Relaxed structures from a DFT study of interstitial Si at the C core of the basal 30° Shockley partial in SiC (P63mc)

They can include metastable forms and reference structures, such as a clean host or a free molecule. Learned potentials proposed many of the starting structures, and made any amorphous part.

The defect in the dipole's cell (C448Si449, charge +2), relaxed in r2SCAN:
897
Lattice="19.1785 -20.1684 -0.681 18.2296 20.1684 0.7312 0 0 12.3107" pbc="T T T"
Si 20.827 -2.201 0.136
C 15.366 -0.333 0.091
C 17.264 -17.957 0.193
Si 20.821 -17.331 0.195
C 20.878 -15.441 0.248
C 20.902 -5.354 0.245
Si 19.113 -4.733 0.234
C 19.059 -2.836 0.163
C 24.436 -2.8 0.186
Si 15.495 -2.227 0.204
Si 26.213 -2.136 0.197
C 15.547 -15.434 0.288
Si 19.103 -14.808 0.261
C 19.136 -12.913 0.292
C 24.489 -12.917 0.31
Si 15.581 -12.288 0.328
Si 20.917 -12.287 0.291
C 15.591 -10.402 0.329
C 20.93 -10.396 0.303
Si 17.367 -9.773 0.306
Si 22.71 -9.759 0.322
C 17.362 -7.878 0.289
C 22.707 -7.86 0.317
Si 15.583 -7.263 0.307
Si 20.921 -7.244 0.285
C 15.562 -5.372 0.282
Si 13.785 -4.755 0.327
Si 24.477 -4.695 0.279
C 13.733 -2.843 0.289
C 13.802 -12.902 0.369
Si 26.276 -12.298 0.352
C 10.256 -10.384 0.435
C 26.284 -10.4 0.379
Si 12.035 -9.772 0.383
Si 28.066 -9.766 0.443
C 12.033 -7.884 0.368
Si 10.255 -7.275 0.431
Si 26.285 -7.21 0.389
C 10.256 -5.389 0.45
C 26.283 -5.3 0.357
C 28.067 -7.858 0.472
Si 8.483 -4.769 0.524
Si 29.895 -4.699 0.542
Si 10.254 -2.299 0.525
C 31.672 -5.354 0.595
C 8.493 -2.875 0.584
C 29.94 -2.803 0.603
C 10.256 -0.407 0.572
C 3.223 -2.84 0.672
Si 5 -2.217 0.662
Si 31.752 -2.192 0.69
C 5.086 -0.32 0.75
Si 8.554 0.283 0.725
C 31.878 -0.298 0.838
Si 3.321 0.315 0.776
Si 35.415 0.321 0.839
Si 30.141 0.345 0.912
C 3.415 2.205 0.871
Si 6.979 2.821 0.932
C 8.762 2.157 0.977
C 30.2 2.243 1.027
Si 33.733 2.845 0.963
C 7.061 4.705 0.987
Si 5.274 5.355 0.96
Si 28.479 2.974 1.144
Si 10.664 5.307 1.094
Si 32.013 5.375 1.073
C 10.682 7.206 1.108
C 12.477 4.68 1.202
C 28.488 4.831 1.166
Si 26.709 5.424 1.242
C 26.706 7.303 1.235
Si 12.466 7.852 1.186
Si 28.486 7.908 1.177
C 12.462 9.745 1.205
Si 24.927 10.406 1.234
C 24.931 12.292 1.233
Si 12.472 12.922 1.243
Si 11.509 0.691 1.261
C 24.999 2.254 1.315
Si 12.601 2.847 1.278
C 17.865 4.722 1.348
C 23.182 4.755 1.321
Si 16.085 5.35 1.309
Si 21.408 5.375 1.338
C 16.05 7.24 1.269
C 21.384 7.267 1.306
Si 17.831 7.877 1.296
Si 23.155 7.901 1.285
C 17.816 9.763 1.288
C 23.15 9.782 1.269
Si 14.247 10.387 1.253
Si 19.597 10.4 1.292
C 14.252 12.285 1.278
C 19.602 12.293 1.303
Si 17.826 12.914 1.309
Si 23.158 12.914 1.277
C 17.851 14.803 1.342
C 23.177 14.8 1.31
Si 16.079 15.437 1.339
Si 21.409 15.434 1.344
Si 25.079 0.354 1.437
C 14.347 2.182 1.405
C 19.708 2.214 1.423
Si 17.928 2.836 1.417
Si 23.227 2.867 1.37
C 16.13 17.332 1.401
Si 17.918 17.963 1.42
C 23.347 -0.297 1.525
Si 19.816 0.318 1.531
C 17.998 19.859 1.498
C 18.062 -0.326 1.569
Si 14.506 0.284 1.646
C 19.923 -17.959 1.721
Si 18.157 -17.328 1.74
C 16.401 -2.852 1.739
C 21.737 -2.823 1.696
Si 18.162 -2.217 1.689
Si 23.508 -2.181 1.69
C 18.208 -15.439 1.795
Si 16.439 -14.805 1.826
Si 21.775 -14.809 1.797
C 21.81 -12.912 1.828
Si 18.246 -12.29 1.836
Si 23.594 -12.286 1.848
C 18.259 -10.402 1.842
Si 20.037 -9.768 1.839
C 20.033 -7.872 1.826
Si 18.252 -7.257 1.821
C 18.231 -5.367 1.785
C 23.586 -5.334 1.82
Si 16.451 -4.749 1.801
Si 21.788 -4.719 1.777
C 27.209 -2.722 1.816
C 16.467 -12.912 1.858
Si 12.921 -12.275 1.919
C 12.927 -10.395 1.913
C 23.606 -10.393 1.867
Si 14.704 -9.776 1.873
Si 25.389 -9.756 1.909
C 14.7 -7.885 1.856
C 25.388 -7.847 1.917
Si 12.922 -7.278 1.896
Si 23.598 -7.229 1.86
C 12.911 -5.39 1.886
Si 27.193 -4.654 1.903
Si 12.861 -2.281 1.862
C 12.782 -0.396 1.923
Si 9.364 -9.771 1.982
C 9.363 -7.889 1.974
Si 7.589 -7.272 2.034
Si 28.965 -7.224 2.029
C 28.976 -5.32 2.049
Si 11.133 -4.79 1.988
C 11.111 -2.887 2.043
C 7.599 -5.39 2.064
Si 5.833 -4.748 2.12
Si 29.053 -2.159 2.144
Si 32.58 -4.724 2.158
C 5.867 -2.852 2.184
C 32.631 -2.828 2.228
Si 2.344 -2.208 2.222
Si 7.639 -2.249 2.159
Si 34.428 -2.202 2.267
C 7.743 -0.351 2.272
C 2.419 -0.312 2.295
Si 0.66 0.319 2.317
Si 5.971 0.298 2.313
Si 27.637 0.552 2.349
C 34.517 -0.307 2.367
Si 32.758 0.329 2.403
C 6.092 2.188 2.448
Si 4.312 2.831 2.432
C 29.274 -0.294 2.456
C 32.841 2.219 2.497
C 4.377 4.721 2.485
Si 7.969 5.325 2.549
Si 9.68 2.759 2.574
Si 31.089 2.862 2.568
C 9.773 4.648 2.603
C 31.121 4.752 2.617
C 7.999 7.226 2.576
Si 9.783 7.852 2.641
C 11.52 2.005 2.691
C 27.619 2.371 2.707
Si 29.367 5.421 2.697
C 13.368 7.211 2.737
C 29.374 7.3 2.708
C 9.784 9.75 2.671
Si 11.566 10.391 2.735
Si 25.853 2.921 2.825
C 15.191 4.703 2.848
C 25.826 4.795 2.799
Si 13.402 5.319 2.77
Si 24.055 5.4 2.844
C 18.72 7.254 2.842
C 24.042 7.286 2.822
Si 15.155 7.862 2.796
Si 20.496 7.887 2.842
Si 25.817 7.908 2.78
C 15.14 9.75 2.798
C 20.485 9.772 2.829
C 25.814 9.784 2.765
Si 16.925 10.392 2.824
Si 22.262 10.406 2.813
C 11.569 12.295 2.766
C 16.93 12.287 2.841
C 22.268 12.295 2.818
Si 15.151 12.913 2.828
Si 20.494 12.916 2.843
C 22.359 2.231 2.928
Si 15.265 2.824 2.939
Si 20.585 2.848 2.947
C 20.528 4.736 2.888
Si 18.751 5.362 2.88
C 15.177 14.804 2.862
C 20.517 14.803 2.876
Si 18.747 15.436 2.891
C 18.794 17.33 2.949
C 26.056 -0.246 2.99
Si 22.455 0.336 3.044
C 17.047 2.199 2.967
C 20.708 -0.312 3.089
Si 17.191 0.302 3.099
C 19.061 -2.838 3.241
Si 20.827 -2.201 3.214
C 15.455 -0.349 3.154
C 17.263 -17.957 3.27
Si 20.818 -17.329 3.273
C 20.877 -15.44 3.327
Si 19.102 -14.808 3.339
C 20.902 -5.355 3.324
Si 19.115 -4.734 3.312
C 24.452 -2.787 3.262
Si 15.526 -2.245 3.277
Si 26.24 -2.117 3.281
C 15.547 -15.434 3.365
C 13.803 -12.902 3.446
C 19.135 -12.913 3.37
C 24.492 -12.921 3.387
Si 15.582 -12.291 3.405
Si 20.917 -12.287 3.369
Si 26.279 -12.301 3.431
C 15.593 -10.406 3.405
C 20.93 -10.397 3.381
Si 17.37 -9.777 3.383
Si 22.71 -9.761 3.4
C 12.035 -7.895 3.445
C 17.369 -7.884 3.366
C 22.707 -7.862 3.395
Si 15.592 -7.274 3.385
Si 20.921 -7.246 3.364
C 15.58 -5.388 3.358
C 26.285 -5.3 3.433
Si 13.805 -4.788 3.406
Si 24.483 -4.689 3.356
C 13.779 -2.897 3.369
C 10.254 -10.385 3.513
C 26.284 -10.403 3.456
Si 12.036 -9.779 3.46
Si 28.067 -9.767 3.52
C 28.067 -7.858 3.549
Si 10.253 -7.297 3.505
Si 26.285 -7.21 3.465
C 10.25 -5.425 3.523
Si 11.847 0.104 3.528
Si 8.477 -4.795 3.606
Si 29.894 -4.701 3.624
C 31.672 -5.355 3.673
C 8.478 -2.911 3.674
C 3.213 -2.843 3.747
C 29.936 -2.805 3.693
Si 10.238 -2.354 3.654
Si 4.985 -2.22 3.738
Si 31.747 -2.188 3.775
C 5.053 -0.323 3.818
Si 3.303 0.315 3.847
C 31.858 -0.294 3.934
Si 8.579 0.259 3.874
Si 35.416 0.321 3.916
Si 30.101 0.353 4.007
C 3.41 2.206 3.951
Si 7.006 2.81 4.019
Si 33.733 2.846 4.04
Si 5.28 5.35 4.039
C 8.804 2.139 4.072
C 30.202 2.241 4.111
C 7.07 4.697 4.067
Si 32.013 5.375 4.15
C 10.218 -0.52 4.243
Si 28.473 2.93 4.231
C 28.484 4.806 4.247
Si 10.681 5.29 4.175
C 10.687 7.198 4.184
C 12.484 4.63 4.267
Si 26.711 5.418 4.321
C 16.05 7.238 4.346
C 26.707 7.299 4.313
Si 12.466 7.848 4.263
Si 28.485 7.908 4.256
C 12.462 9.743 4.281
C 23.149 9.78 4.347
Si 14.247 10.386 4.331
Si 24.926 10.403 4.311
C 24.93 12.288 4.311
Si 12.471 12.921 4.321
C 24.999 2.264 4.39
Si 12.584 2.752 4.414
Si 23.228 2.868 4.446
C 17.866 4.722 4.426
C 23.181 4.756 4.398
Si 16.085 5.348 4.389
Si 21.407 5.375 4.416
C 21.382 7.266 4.384
Si 17.83 7.876 4.374
Si 23.154 7.9 4.362
C 17.816 9.762 4.366
Si 19.597 10.399 4.37
C 14.252 12.284 4.356
C 19.602 12.292 4.38
Si 17.826 12.914 4.386
Si 23.157 12.911 4.354
C 17.851 14.802 4.419
C 23.173 14.796 4.386
Si 16.079 15.436 4.417
Si 21.405 15.432 4.42
Si 25.118 0.371 4.498
C 14.371 2.159 4.471
C 19.712 2.214 4.502
Si 17.932 2.835 4.497
C 16.13 17.331 4.478
Si 17.917 17.963 4.498
C 23.367 -0.288 4.587
Si 19.824 0.318 4.615
C 17.998 19.858 4.575
C 18.076 -0.326 4.658
Si 14.599 0.266 4.681
C 19.921 -17.959 4.799
Si 18.156 -17.329 4.818
C 16.412 -2.856 4.823
C 21.74 -2.82 4.772
Si 18.17 -2.218 4.771
Si 23.513 -2.173 4.763
C 18.208 -15.439 4.873
Si 16.438 -14.806 4.905
Si 21.776 -14.808 4.875
C 16.466 -12.912 4.937
C 21.811 -12.912 4.906
Si 18.246 -12.291 4.915
Si 23.597 -12.289 4.926
C 18.259 -10.404 4.921
C 23.607 -10.395 4.945
Si 20.037 -9.769 4.918
C 14.711 -7.9 4.933
C 20.034 -7.874 4.905
Si 18.254 -7.26 4.9
Si 23.599 -7.229 4.936
C 18.236 -5.37 4.865
C 23.587 -5.334 4.894
Si 16.456 -4.754 4.882
Si 21.791 -4.717 4.854
C 27.199 -2.732 4.897
Si 12.909 -2.332 4.924
C 12.922 -0.429 4.854
Si 12.921 -12.276 4.996
C 12.928 -10.397 4.992
Si 14.708 -9.784 4.951
Si 25.389 -9.756 4.986
C 25.389 -7.847 4.994
Si 12.935 -7.302 4.974
C 12.937 -5.433 4.963
Si 11.162 -4.859 5.048
Si 27.19 -4.657 4.981
Si 9.364 -9.773 5.064
C 9.363 -7.892 5.057
Si 7.588 -7.278 5.115
Si 28.965 -7.226 5.107
C 7.591 -5.401 5.144
C 28.974 -5.324 5.127
C 11.184 -3.025 5.069
Si 5.826 -4.755 5.197
Si 32.582 -4.725 5.235
Si 7.598 -2.253 5.226
Si 29.023 -2.147 5.223
C 5.842 -2.865 5.258
C 32.636 -2.83 5.303
Si 2.343 -2.208 5.301
Si 34.431 -2.202 5.344
C 7.61 -0.355 5.321
C 2.418 -0.312 5.377
C 34.525 -0.307 5.442
Si 0.658 0.318 5.397
Si 5.913 0.303 5.381
C 29.161 -0.263 5.517
Si 32.771 0.33 5.472
C 6.09 2.189 5.522
Si 4.314 2.835 5.508
C 32.844 2.221 5.575
Si 31.093 2.864 5.642
C 4.378 4.722 5.562
Si 7.988 5.316 5.626
Si 9.783 2.742 5.665
C 9.79 4.647 5.684
C 31.123 4.753 5.694
C 8.003 7.221 5.653
Si 9.786 7.85 5.717
C 9.785 9.75 5.746
C 27.59 2.375 5.78
Si 13.397 5.313 5.845
Si 29.369 5.423 5.767
C 13.367 7.21 5.809
C 29.374 7.3 5.783
C 25.814 9.783 5.843
Si 11.567 10.389 5.812
C 11.569 12.293 5.844
C 11.639 2.124 5.895
Si 25.838 2.931 5.9
C 15.189 4.701 5.924
C 25.82 4.801 5.879
Si 24.051 5.403 5.922
C 18.719 7.253 5.92
C 24.04 7.288 5.899
Si 15.153 7.86 5.872
Si 20.495 7.886 5.921
Si 25.816 7.907 5.858
C 15.14 9.75 5.875
C 20.485 9.771 5.907
Si 16.924 10.391 5.902
Si 22.262 10.405 5.891
C 16.93 12.286 5.919
C 22.268 12.294 5.897
Si 15.152 12.913 5.905
Si 20.494 12.915 5.921
C 15.178 14.803 5.939
C 10.249 -0.531 5.959
C 25.949 -0.284 6.047
C 17.047 2.199 6.045
C 22.363 2.231 6.007
Si 15.26 2.818 6.018
Si 20.586 2.848 6.028
C 20.528 4.736 5.967
Si 18.75 5.361 5.96
C 20.516 14.802 5.954
Si 18.746 15.435 5.969
C 18.792 17.33 6.028
Si 22.468 0.336 6.117
Si 27.591 0.556 6.142
C 15.458 -0.347 6.24
C 20.719 -0.312 6.171
Si 11.889 0.237 6.213
Si 17.193 0.303 6.185
C 17.262 -17.957 6.349
C 19.065 -2.837 6.323
C 24.435 -2.799 6.342
Si 20.831 -2.201 6.294
Si 20.819 -17.33 6.35
C 15.547 -15.434 6.444
C 20.877 -15.44 6.403
Si 19.103 -14.808 6.416
C 19.136 -12.913 6.448
Si 20.918 -12.288 6.447
C 17.369 -7.885 6.445
Si 20.922 -7.245 6.441
C 15.581 -5.389 6.438
C 20.904 -5.354 6.401
Si 19.117 -4.734 6.392
Si 24.477 -4.695 6.434
Si 15.53 -2.242 6.359
Si 26.212 -2.136 6.353
C 13.802 -12.902 6.526
C 24.496 -12.925 6.465
Si 15.581 -12.291 6.485
Si 26.281 -12.303 6.506
C 15.592 -10.406 6.487
C 20.93 -10.398 6.459
C 26.285 -10.403 6.533
Si 12.036 -9.779 6.54
Si 17.37 -9.777 6.462
Si 22.711 -9.76 6.477
C 12.034 -7.896 6.525
C 22.708 -7.861 6.472
Si 15.592 -7.275 6.463
Si 26.285 -7.21 6.544
C 26.283 -5.3 6.513
Si 13.805 -4.79 6.484
C 13.785 -2.902 6.451
Si 10.257 -2.34 6.534
C 10.255 -10.387 6.593
Si 28.067 -9.767 6.597
C 28.067 -7.858 6.627
Si 10.254 -7.292 6.59
C 10.252 -5.418 6.601
C 31.673 -5.354 6.75
Si 8.48 -4.787 6.672
Si 29.895 -4.699 6.697
C 8.491 -2.904 6.716
C 3.214 -2.844 6.828
C 29.94 -2.803 6.759
Si 4.986 -2.221 6.817
Si 31.752 -2.192 6.845
Si 8.649 0.243 6.772
C 5.049 -0.325 6.906
Si 3.303 0.314 6.934
C 31.878 -0.298 6.993
Si 35.414 0.321 6.996
C 3.411 2.205 7.027
Si 30.141 0.345 7.067
C 8.843 2.114 7.128
Si 7.031 2.793 7.085
Si 33.732 2.845 7.119
C 7.082 4.687 7.141
Si 5.288 5.344 7.114
C 30.2 2.243 7.183
Si 32.012 5.375 7.229
Si 28.479 2.974 7.299
C 28.488 4.83 7.321
Si 10.69 5.304 7.254
C 10.684 7.208 7.264
Si 12.467 7.847 7.341
Si 28.485 7.906 7.334
Si 12.552 2.808 7.445
C 12.496 4.685 7.371
Si 26.709 5.423 7.398
C 16.047 7.238 7.425
C 26.706 7.302 7.391
Si 23.154 7.9 7.441
C 12.464 9.743 7.358
C 17.815 9.762 7.444
C 23.149 9.781 7.425
Si 14.247 10.386 7.409
Si 19.596 10.399 7.448
Si 24.926 10.403 7.391
C 14.252 12.285 7.433
C 24.93 12.288 7.393
Si 12.472 12.921 7.398
Si 23.157 12.91 7.435
C 24.999 2.254 7.472
Si 23.227 2.867 7.527
C 17.862 4.722 7.505
C 23.182 4.755 7.477
Si 16.079 5.347 7.468
Si 21.407 5.375 7.495
C 21.383 7.266 7.462
Si 17.828 7.875 7.452
C 19.602 12.292 7.459
Si 17.826 12.914 7.464
C 17.851 14.803 7.498
C 23.173 14.795 7.468
Si 16.079 15.437 7.495
Si 21.406 15.431 7.5
Si 25.079 0.354 7.594
C 14.355 2.183 7.551
C 19.708 2.214 7.581
Si 17.925 2.836 7.578
C 16.129 17.332 7.558
Si 17.917 17.963 7.577
C 12.78 -0.386 7.733
C 18.072 -0.324 7.742
C 23.348 -0.296 7.684
Si 14.525 0.29 7.725
Si 19.821 0.319 7.696
C 17.996 19.858 7.656
Si 23.509 -2.181 7.847
C 19.922 -17.959 7.876
Si 18.157 -17.329 7.896
C 18.234 -5.368 7.943
Si 21.789 -4.719 7.934
C 16.41 -2.852 7.905
C 21.737 -2.823 7.855
Si 18.168 -2.216 7.852
C 18.208 -15.439 7.95
Si 16.439 -14.805 7.982
Si 21.778 -14.811 7.95
C 16.467 -12.912 8.015
C 21.812 -12.914 7.983
Si 18.247 -12.291 7.993
Si 23.597 -12.289 8.002
C 18.259 -10.403 8
C 23.607 -10.394 8.021
Si 14.703 -9.776 8.029
Si 20.037 -9.768 7.995
C 14.699 -7.885 8.011
C 20.034 -7.873 7.983
Si 18.253 -7.258 7.977
Si 23.599 -7.229 8.015
C 12.906 -5.392 8.037
C 23.586 -5.334 7.976
Si 16.455 -4.75 7.961
C 27.208 -2.721 7.971
Si 12.869 -2.273 7.959
Si 12.921 -12.275 8.076
C 12.926 -10.395 8.072
Si 9.364 -9.769 8.143
Si 25.389 -9.756 8.063
C 9.364 -7.887 8.138
C 25.388 -7.847 8.072
Si 12.919 -7.278 8.051
Si 11.131 -4.771 8.116
Si 27.193 -4.654 8.058
C 11.104 -2.852 8.122
Si 7.59 -7.269 8.194
Si 28.965 -7.224 8.184
C 7.601 -5.387 8.222
C 28.976 -5.32 8.204
Si 5.835 -4.748 8.273
Si 32.58 -4.724 8.314
C 5.87 -2.854 8.331
Si 7.646 -2.249 8.284
Si 29.053 -2.159 8.299
C 7.758 -0.355 8.342
C 32.631 -2.828 8.383
Si 2.344 -2.208 8.38
Si 34.428 -2.202 8.424
Si 5.984 0.293 8.427
C 2.417 -0.313 8.458
C 34.517 -0.307 8.524
Si 0.659 0.319 8.477
Si 27.637 0.552 8.504
C 29.274 -0.293 8.611
Si 32.758 0.329 8.559
C 6.106 2.182 8.589
Si 4.322 2.828 8.579
C 4.382 4.718 8.637
C 32.841 2.219 8.653
Si 9.772 2.743 8.732
Si 31.089 2.862 8.724
Si 7.986 5.319 8.701
C 8.002 7.224 8.731
C 9.786 4.649 8.758
C 31.121 4.752 8.773
Si 9.784 7.854 8.794
C 9.785 9.753 8.825
C 27.62 2.371 8.862
Si 13.392 5.324 8.927
Si 29.367 5.421 8.853
C 13.368 7.22 8.899
C 29.374 7.299 8.865
Si 25.817 7.908 8.937
C 25.815 9.785 8.922
Si 11.567 10.391 8.889
C 11.569 12.295 8.921
C 11.631 2.157 8.958
Si 25.853 2.921 8.981
C 15.184 4.705 9.008
C 20.526 4.736 9.045
C 25.826 4.795 8.955
Si 18.749 5.362 9.037
Si 24.055 5.401 9
C 18.719 7.253 8.998
C 24.042 7.286 8.977
Si 15.152 7.864 8.953
Si 20.495 7.886 8.998
C 15.141 9.752 8.954
C 20.485 9.771 8.985
Si 16.925 10.393 8.98
Si 22.262 10.406 8.969
C 16.93 12.288 8.997
C 22.268 12.295 8.975
Si 15.151 12.913 8.983
Si 20.494 12.916 9
C 15.177 14.804 9.017
C 20.517 14.803 9.033
Si 18.747 15.435 9.047
C 26.057 -0.246 9.147
Si 11.874 0.28 9.126
C 17.033 2.201 9.126
C 22.358 2.231 9.085
Si 15.243 2.821 9.09
Si 20.582 2.849 9.105
C 18.794 17.329 9.106
Si 22.454 0.336 9.204
C 15.396 -0.335 9.303
C 20.706 -0.312 9.253
Si 17.154 0.305 9.253
C 17.264 -17.957 9.426
Si 20.822 -17.331 9.425
C 19.059 -2.836 9.404
C 24.453 -2.787 9.418
Si 15.503 -2.23 9.427
Si 20.825 -2.201 9.374
Si 26.241 -2.117 9.437
C 15.547 -15.434 9.521
C 20.879 -15.441 9.48
Si 19.103 -14.808 9.493
C 19.136 -12.913 9.526
C 24.491 -12.919 9.543
Si 20.918 -12.288 9.524
C 20.93 -10.397 9.536
Si 17.368 -9.774 9.539
C 17.364 -7.881 9.522
C 22.707 -7.861 9.55
Si 15.586 -7.267 9.54
Si 20.921 -7.245 9.52
C 15.569 -5.38 9.514
C 20.901 -5.354 9.48
Si 19.113 -4.733 9.471
Si 24.483 -4.689 9.511
C 13.754 -2.88 9.502
C 13.803 -12.901 9.603
Si 15.581 -12.288 9.562
Si 26.277 -12.299 9.582
C 15.591 -10.401 9.563
C 26.284 -10.401 9.61
Si 12.035 -9.771 9.618
Si 22.71 -9.76 9.554
C 12.033 -7.883 9.603
Si 26.285 -7.209 9.62
C 26.285 -5.3 9.589
Si 13.793 -4.769 9.553
C 10.255 -10.382 9.671
Si 28.067 -9.765 9.674
C 28.067 -7.857 9.704
Si 10.257 -7.271 9.662
C 10.257 -5.384 9.675
Si 10.251 -2.273 9.718
C 31.672 -5.354 9.828
Si 8.485 -4.765 9.754
Si 29.894 -4.701 9.779
C 8.496 -2.871 9.81
C 29.936 -2.805 9.849
C 10.283 -0.375 9.815
C 3.224 -2.84 9.903
Si 5.002 -2.218 9.889
Si 31.747 -2.188 9.93
Si 8.584 0.288 9.919
C 5.088 -0.322 9.963
Si 3.323 0.314 9.999
C 31.858 -0.294 10.09
Si 35.417 0.321 10.073
C 3.417 2.204 10.1
Si 30.101 0.353 10.162
C 8.792 2.159 10.202
Si 7.002 2.818 10.158
Si 33.733 2.846 10.196
C 7.066 4.704 10.217
Si 5.279 5.353 10.191
C 30.202 2.241 10.267
Si 10.682 5.304 10.327
Si 32.014 5.375 10.306
C 10.683 7.209 10.342
Si 28.474 2.93 10.386
C 28.484 4.806 10.403
Si 12.466 7.855 10.419
Si 28.485 7.91 10.412
C 12.462 9.748 10.438
C 24.999 2.264 10.545
Si 12.534 2.781 10.511
C 12.482 4.667 10.462
Si 16.081 5.349 10.543
Si 26.711 5.419 10.476
C 16.049 7.24 10.503
C 21.383 7.267 10.539
C 26.708 7.3 10.469
Si 17.829 7.877 10.529
Si 23.155 7.901 10.518
C 17.816 9.763 10.521
C 23.15 9.782 10.503
Si 14.247 10.388 10.486
Si 19.596 10.4 10.525
Si 24.927 10.407 10.468
C 14.252 12.286 10.511
C 19.602 12.293 10.537
C 24.931 12.293 10.469
Si 12.471 12.921 10.476
Si 17.826 12.914 10.542
Si 23.158 12.914 10.511
C 23.177 14.8 10.543
C 14.333 2.185 10.643
Si 23.228 2.868 10.601
C 17.863 4.722 10.583
C 23.182 4.757 10.554
Si 21.407 5.376 10.571
C 17.852 14.803 10.576
Si 16.079 15.437 10.572
Si 21.409 15.434 10.576
C 16.131 17.331 10.635
C 23.368 -0.288 10.743
Si 25.118 0.371 10.654
C 19.704 2.214 10.659
Si 17.922 2.834 10.652
Si 17.919 17.963 10.654
C 17.999 19.858 10.734
C 12.777 -0.385 10.757
C 18.041 -0.324 10.816
Si 14.483 0.293 10.826
Si 19.804 0.318 10.772
C 21.741 -2.821 10.929
Si 18.153 -2.215 10.927
Si 23.513 -2.173 10.919
C 19.926 -17.96 10.953
Si 18.158 -17.33 10.973
C 18.209 -15.44 11.028
Si 21.774 -14.808 11.029
C 18.226 -5.364 11.02
C 23.587 -5.334 11.05
Si 16.444 -4.743 11.037
Si 21.791 -4.717 11.01
C 16.387 -2.843 10.979
Si 12.866 -2.26 11.03
Si 16.439 -14.805 11.06
C 16.467 -12.912 11.092
C 21.81 -12.912 11.061
Si 18.246 -12.29 11.07
Si 23.594 -12.286 11.08
C 12.926 -10.392 11.147
C 18.258 -10.401 11.076
C 23.606 -10.392 11.099
Si 14.703 -9.774 11.107
Si 20.036 -9.767 11.073
Si 25.389 -9.755 11.141
C 14.699 -7.883 11.089
C 20.031 -7.871 11.06
C 25.389 -7.846 11.149
Si 12.922 -7.272 11.129
Si 18.249 -7.255 11.054
Si 23.599 -7.228 11.091
C 12.912 -5.385 11.117
Si 27.19 -4.657 11.136
C 27.2 -2.732 11.053
Si 12.922 -12.273 11.152
Si 9.366 -9.763 11.218
C 9.367 -7.876 11.211
Si 11.139 -4.778 11.208
C 11.12 -2.889 11.24
Si 7.591 -7.264 11.269
Si 28.965 -7.225 11.262
C 7.602 -5.38 11.298
C 28.974 -5.324 11.283
Si 5.834 -4.745 11.352
Si 32.582 -4.725 11.39
C 5.867 -2.852 11.414
Si 7.632 -2.235 11.377
Si 29.023 -2.147 11.378
Si 11.145 0.116 11.361
C 32.636 -2.83 11.459
Si 2.351 -2.207 11.456
Si 34.431 -2.202 11.5
C 2.434 -0.311 11.531
C 7.702 -0.336 11.462
Si 5.958 0.304 11.524
C 34.524 -0.308 11.598
Si 0.667 0.318 11.552
Si 32.77 0.331 11.628
C 29.161 -0.263 11.672
C 6.088 2.194 11.668
C 32.844 2.221 11.73
Si 4.312 2.834 11.658
C 4.376 4.723 11.715
Si 9.678 2.781 11.806
Si 31.093 2.864 11.798
C 9.768 4.663 11.836
C 31.123 4.753 11.85
Si 7.966 5.331 11.778
C 7.997 7.23 11.809
C 27.59 2.375 11.935
Si 29.369 5.423 11.922
C 29.375 7.301 11.938
Si 9.781 7.855 11.871
C 9.784 9.753 11.903
C 11.509 2.032 12.016
C 25.821 4.802 12.034
Si 13.399 5.334 11.987
C 13.369 7.223 11.973
Si 15.155 7.866 12.029
Si 25.818 7.91 12.013
C 15.141 9.753 12.031
C 25.816 9.788 11.998
Si 11.566 10.392 11.968
Si 22.263 10.407 12.046
C 11.569 12.295 12
Si 25.839 2.932 12.055
C 15.185 4.707 12.085
C 20.528 4.736 12.121
Si 18.751 5.362 12.113
Si 24.052 5.404 12.077
C 18.72 7.254 12.075
C 24.041 7.289 12.055
Si 20.496 7.887 12.076
C 20.485 9.772 12.063
Si 16.925 10.393 12.058
C 16.93 12.288 12.075
C 22.268 12.297 12.052
Si 15.152 12.913 12.061
Si 20.495 12.917 12.077
C 15.178 14.803 12.095
C 20.518 14.805 12.11
Si 18.748 15.436 12.124
C 25.95 -0.284 12.202
C 17.033 2.201 12.203
C 22.361 2.231 12.161
Si 15.251 2.824 12.16
Si 20.584 2.848 12.181
C 18.798 17.331 12.183
C 20.712 -0.313 12.32
Si 17.141 0.306 12.338
Si 22.465 0.336 12.269
Si 27.592 0.556 12.298
